Relaxed point defects in Ca4As2Se (I-42d)

Each is one defect in a periodic cell, named by the atoms that it adds and removes. Nearby atoms may have rearranged, and its site needn't be the most stable one. Unless it was free, the lattice is the bulk crystal's, which may come from another functional.

One Se vacancy (As20Ca40Se9), relaxed in r2SCAN:
69
Lattice="0 8.9173 8.9151 -8.9173 0 8.9151 -4.4586 4.4586 31.2028" pbc="T T T"
As -2.238 3.286 7.805
Ca -0.624 6.114 8.376
As -5.668 2.217 10.03
As -3.243 6.703 10.026
Ca -2.846 3.835 10.592
Ca -8.28 1.617 11.74
Ca -5.085 1.604 12.822
Ca -3.829 7.316 12.818
Se -4.461 4.461 13.366
Ca -7.315 5.087 13.928
As -7.732 2.233 14.512
Ca -1.609 9.551 15.057
Se -4.456 8.92 15.593
Ca -5.092 2.847 16.158
Ca -3.832 6.07 16.156
As -6.703 5.672 16.719
Ca -8.298 2.868 17.291
Ca -6.106 8.294 18.369
Ca -2.867 9.543 18.387
As -5.641 2.236 18.948
As -3.288 6.688 18.943
Ca -2.859 3.825 19.507
Ca -6.066 5.102 19.504
Se -8.916 4.453 20.073
Ca -9.551 7.304 20.654
As -6.692 7.742 21.172
As -2.232 10.099 21.172
Ca -3.829 7.31 21.732
Se -4.452 4.454 22.283
Ca -10.527 3.828 22.844
Ca -7.309 5.081 22.831
As -10.104 6.687 23.42
Ca -7.311 8.281 23.969
Se -4.455 8.916 24.516
Ca -3.825 6.064 25.061
As -11.151 3.276 25.631
As -6.692 5.641 25.612
Ca -9.552 6.063 26.201
Se -8.92 8.921 26.759
Ca -6.061 8.293 27.298
Ca -6.076 5.095 28.379
Se -8.927 4.457 28.962
Ca -9.545 7.309 29.527
Ca -8.288 10.525 29.526
As -6.671 7.706 30.089
Ca -5.079 10.51 30.649
Ca -10.505 3.834 31.743
Ca -7.266 5.085 31.743
As -10.085 6.689 32.314
As -7.734 11.136 32.314
Ca -7.305 8.276 32.877
Ca -10.52 9.547 32.877
Se -4.458 8.92 33.444
Ca -5.091 11.766 33.977
As -6.68 5.635 34.545
Ca -9.541 6.069 35.104
Ca -8.29 11.766 35.103
Se -8.916 8.918 35.66
Ca -6.069 8.293 36.219
Ca -11.764 9.545 36.213
As -12.2 6.685 36.773
As -5.635 11.155 36.776
Ca -9.558 7.311 38.443
Ca -8.275 10.525 38.442
As -11.138 10.088 39.004
Ca -12.749 7.266 39.578
Ca -10.531 9.545 41.793
As -11.142 12.191 43.438
Ca -11.759 12.744 46.209
